Relaxed structures: Im-3m Ta(111) on Fm-3m Cs2SnCl6(111)

7 cells of Ta(111) on 3 of Cs2SnCl6(111), with [12-3] along [1-21]; the film is strained by +2.2% and +2.2% in the plane and −2.1% along its normal. The learned potential PET-MAD placed the film on the substrate, for up to three pairs of terminations. DFT then relaxed up to 6 Å on each side of the interface, with the rest of the substrate held and the rest of the film rigid, and the same atoms of each slab alone.

The interface (Cl72Cs24Sn12Ta91), relaxed in r2SCAN+rVV10:
199
Lattice="0 12.5997 0 -10.9116 -6.2998 0 0 0 48" pbc="T T F"
Cl -9.179 -5.293 6.609
Cs -3.638 -2.099 6.595
Cl -7.278 -2.005 6.607
Cl -9.015 1.004 6.611
Cl -5.541 1.007 6.609
Cl -1.741 1.004 6.611
Cs -7.275 4.2 6.595
Cs -0.001 4.2 6.595
Cl -3.641 4.295 6.607
Cl -5.378 7.304 6.611
Cl -1.904 7.307 6.609
Cl -0.003 10.595 6.607
Sn -7.277 0.001 8.009
Sn -0.003 0.001 8.009
Sn -3.64 6.3 8.009
Cl -9.005 -0.998 9.441
Cl -5.547 -0.997 9.441
Cl -1.731 -0.998 9.441
Cl -7.277 1.997 9.442
Cl -0.002 1.997 9.442
Cl -9.184 5.303 9.441
Cl -5.368 5.302 9.441
Cl -1.909 5.303 9.441
Cl -3.64 8.297 9.442
Cs -7.272 -4.195 9.541
Cs -10.909 2.105 9.541
Cs -3.634 2.105 9.541
Cs -7.274 0 12.512
Cs 0 0 12.512
Cs -3.637 6.3 12.512
Cl -9.008 -3.199 12.582
Cl -5.541 -3.199 12.582
Cl -3.637 0.098 12.582
Cl -9.178 3.101 12.582
Cl -5.371 3.101 12.582
Cl -1.904 3.101 12.582
Cl -7.274 6.398 12.582
Cl 0 6.398 12.582
Cl -1.734 9.401 12.582
Sn -7.274 -4.2 13.997
Sn -3.637 2.1 13.997
Sn 0 8.4 13.997
Cl -9.008 -5.201 15.413
Cl -7.274 -2.198 15.413
Cl -9.178 1.099 15.413
Cl -5.371 1.099 15.413
Cl -1.904 1.099 15.413
Cl -3.637 4.102 15.413
Cl -5.541 7.399 15.413
Cl -1.734 7.399 15.413
Cl 0 10.402 15.413
Cs -3.637 -2.1 15.482
Cs -7.274 4.2 15.482
Cs 0 4.2 15.482
Cs -7.274 -4.2 18.452
Cl -9.178 -1.099 18.521
Cl -5.371 -1.099 18.521
Cl -1.904 -1.099 18.521
Cs -3.637 2.1 18.452
Cl -7.274 2.198 18.521
Cl 0 2.198 18.521
Cl -9.008 5.201 18.521
Cl -5.541 5.201 18.521
Cl -1.734 5.201 18.521
Cs 0 8.4 18.452
Cl -3.637 8.498 18.521
Sn -3.637 -2.1 19.937
Sn -7.274 4.2 19.937
Sn 0 4.2 19.937
Cl -9.178 -3.101 21.352
Cl -5.371 -3.101 21.352
Cl -3.637 -0.098 21.352
Cs -7.274 0 21.422
Cs 0 0 21.422
Cl -9.008 3.199 21.352
Cl -5.541 3.199 21.352
Cl -1.734 3.199 21.352
Cl -7.274 6.202 21.352
Cl 0 6.202 21.352
Cs -3.637 6.3 21.422
Cl -1.904 9.499 21.352
Cs -7.329 4.248 24.232
Cs -3.588 -2.044 24.292
Cs -10.862 -2.191 24.357
Cl -5.459 1.116 24.379
Cl -9.073 1.027 24.544
Cl -10.877 4.193 24.533
Cl -3.665 4.245 24.519
Cl -1.856 7.293 24.598
Cl -5.409 7.375 24.639
Cl -7.208 -1.957 24.702
Cl -1.754 0.983 24.843
Cl -9.078 7.341 25.057
Sn -7.186 0.204 25.987
Sn -3.635 6.257 26.01
Sn -0.021 12.398 26.239
Cs -3.991 2.256 27.336
Cs -0.015 8.055 27.39
Cs -6.847 -3.826 27.466
Cl -4.788 -0.998 28.135
Cl -9.171 -1.167 28.196
Cl -0.817 2.094 28.273
Cl -3.341 8.426 28.785
Cl -7.722 2.436 28.907
Cl -5.468 5.132 28.989
Cl -1.728 5.332 28.97
Cl -8.985 6.41 29.149
Cl -1.303 10.78 29.058
Ta -4.585 -1.082 30.574
Ta -9.173 -0.759 30.601
Ta -2.837 6.864 30.637
Ta -1.176 2.113 30.655
Ta -6.035 3.267 30.664
Ta -10.492 3.965 30.746
Ta -7.514 7.654 30.801
Ta -2.361 9.524 31.207
Ta -8.517 2.139 31.343
Ta -0.801 4.886 31.318
Ta -6.982 -2.24 31.541
Ta -3.888 1.417 31.537
Ta -5.385 5.88 31.472
Ta -10.105 6.688 31.488
Ta -0.261 7.632 32.111
Ta -9.625 -3.189 32.212
Ta -1.823 -0.42 32.259
Ta -6.491 0.424 32.255
Ta -3.331 4.06 32.305
Ta -7.988 4.863 32.287
Ta -4.91 8.562 32.261
Ta -4.392 -1.358 33.241
Ta -9.106 -0.453 33.256
Ta -1.278 2.235 33.299
Ta -5.952 3.141 33.275
Ta -10.649 4.03 33.287
Ta -2.847 6.759 33.263
Ta -7.508 7.625 33.319
Ta -6.993 -2.246 34.219
Ta -3.871 1.339 34.208
Ta -8.551 2.219 34.202
Ta -0.771 4.958 34.194
Ta -2.333 9.455 34.153
Ta -5.418 5.835 34.251
Ta -10.113 6.739 34.252
Ta -9.6 -3.146 35.117
Ta -1.801 -0.477 35.105
Ta -6.475 0.445 35.117
Ta -3.336 4.043 35.126
Ta -8.017 4.918 35.128
Ta -0.239 7.635 35.071
Ta -4.891 8.554 35.108
Ta -4.388 -1.363 36.008
Ta -9.064 -0.463 36.008
Ta -1.27 2.237 36.008
Ta -5.947 3.136 36.008
Ta -10.623 4.036 36.008
Ta -2.829 6.736 36.008
Ta -7.505 7.636 36.008
Ta -6.984 -2.263 36.959
Ta -3.867 1.337 36.959
Ta -8.543 2.237 36.959
Ta -0.749 4.936 36.959
Ta -5.426 5.836 36.959
Ta -10.102 6.736 36.959
Ta -2.308 9.436 36.959
Ta -9.581 -3.164 37.888
Ta -1.786 -0.464 37.888
Ta -6.463 0.436 37.888
Ta -3.345 4.036 37.888
Ta -8.022 4.936 37.888
Ta -0.228 7.636 37.888
Ta -4.904 8.536 37.888
Ta -4.382 -1.364 38.772
Ta -9.059 -0.464 38.772
Ta -1.265 2.236 38.772
Ta -5.941 3.136 38.772
Ta -10.617 4.036 38.772
Ta -2.823 6.736 38.772
Ta -7.5 7.636 38.772
Ta -6.975 -2.267 39.878
Ta -3.857 1.333 39.878
Ta -8.534 2.233 39.878
Ta -0.74 4.933 39.878
Ta -5.416 5.833 39.878
Ta -10.092 6.733 39.878
Ta -2.299 9.433 39.878
Ta -9.573 -3.167 40.587
Ta -1.78 -0.467 40.587
Ta -6.456 0.433 40.587
Ta -3.338 4.032 40.587
Ta -8.015 4.933 40.587
Ta -0.221 7.632 40.587
Ta -4.897 8.532 40.587
Ta -4.377 -1.364 41.313
Ta -9.053 -0.464 41.313
Ta -1.259 2.236 41.313
Ta -5.936 3.136 41.313
Ta -10.612 4.036 41.313
Ta -2.818 6.736 41.313
Ta -7.495 7.636 41.313

The strained slab of Im-3m Ta(111) alone (Ta91), relaxed in r2SCAN+rVV10:
91
Lattice="0 12.5997 0 -10.9116 -6.2998 0 0 0 24" pbc="T T F"
Ta -4.383 -1.339 6.779
Ta -9.059 -0.439 6.779
Ta -1.265 2.261 6.779
Ta -5.941 3.161 6.779
Ta -10.618 4.061 6.779
Ta -2.824 6.761 6.779
Ta -7.5 7.661 6.779
Ta -6.985 -2.239 7.492
Ta -3.868 1.361 7.492
Ta -8.544 2.261 7.492
Ta -0.75 4.96 7.492
Ta -5.426 5.86 7.492
Ta -10.103 6.76 7.492
Ta -2.309 9.46 7.492
Ta -9.583 -3.138 8.211
Ta -1.789 -0.438 8.211
Ta -6.466 0.462 8.211
Ta -3.348 4.062 8.211
Ta -8.024 4.962 8.211
Ta -0.23 7.662 8.211
Ta -4.907 8.562 8.211
Ta -4.394 -1.338 9.297
Ta -9.07 -0.438 9.297
Ta -1.276 2.262 9.297
Ta -5.953 3.162 9.297
Ta -10.629 4.062 9.297
Ta -2.835 6.762 9.297
Ta -7.512 7.662 9.297
Ta -6.989 -2.238 10.208
Ta -3.872 1.362 10.208
Ta -8.548 2.262 10.208
Ta -0.754 4.962 10.208
Ta -5.431 5.862 10.208
Ta -10.107 6.762 10.208
Ta -2.313 9.462 10.208
Ta -9.585 -3.145 11.088
Ta -1.791 -0.445 11.088
Ta -6.468 0.454 11.088
Ta -3.35 4.054 11.088
Ta -8.027 4.954 11.088
Ta -0.233 7.654 11.088
Ta -4.909 8.554 11.088
Ta -4.39 -1.353 11.994
Ta -9.067 -0.453 11.994
Ta -1.273 2.247 11.994
Ta -5.949 3.147 11.994
Ta -10.625 4.047 11.994
Ta -2.831 6.747 11.994
Ta -7.508 7.647 11.994
Ta -6.987 -2.253 12.944
Ta -3.869 1.347 12.944
Ta -8.546 2.247 12.944
Ta -0.752 4.947 12.944
Ta -5.428 5.847 12.944
Ta -10.104 6.747 12.944
Ta -2.311 9.447 12.944
Ta -9.583 -3.154 13.874
Ta -1.789 -0.454 13.874
Ta -6.465 0.446 13.874
Ta -3.348 4.046 13.874
Ta -8.024 4.946 13.874
Ta -0.23 7.646 13.874
Ta -4.907 8.546 13.874
Ta -4.385 -1.353 14.758
Ta -9.061 -0.453 14.758
Ta -1.267 2.247 14.758
Ta -5.943 3.147 14.758
Ta -10.62 4.047 14.758
Ta -2.826 6.747 14.758
Ta -7.502 7.647 14.758
Ta -6.977 -2.257 15.863
Ta -3.86 1.343 15.863
Ta -8.536 2.243 15.863
Ta -0.742 4.943 15.863
Ta -5.418 5.843 15.863
Ta -10.095 6.743 15.863
Ta -2.301 9.443 15.863
Ta -9.576 -3.157 16.573
Ta -1.782 -0.457 16.573
Ta -6.458 0.443 16.573
Ta -3.341 4.043 16.573
Ta -8.017 4.943 16.573
Ta -0.223 7.643 16.573
Ta -4.899 8.543 16.573
Ta -4.38 -1.353 17.299
Ta -9.056 -0.454 17.299
Ta -1.262 2.246 17.299
Ta -5.938 3.146 17.299
Ta -10.615 4.046 17.299
Ta -2.821 6.746 17.299
Ta -7.497 7.646 17.299
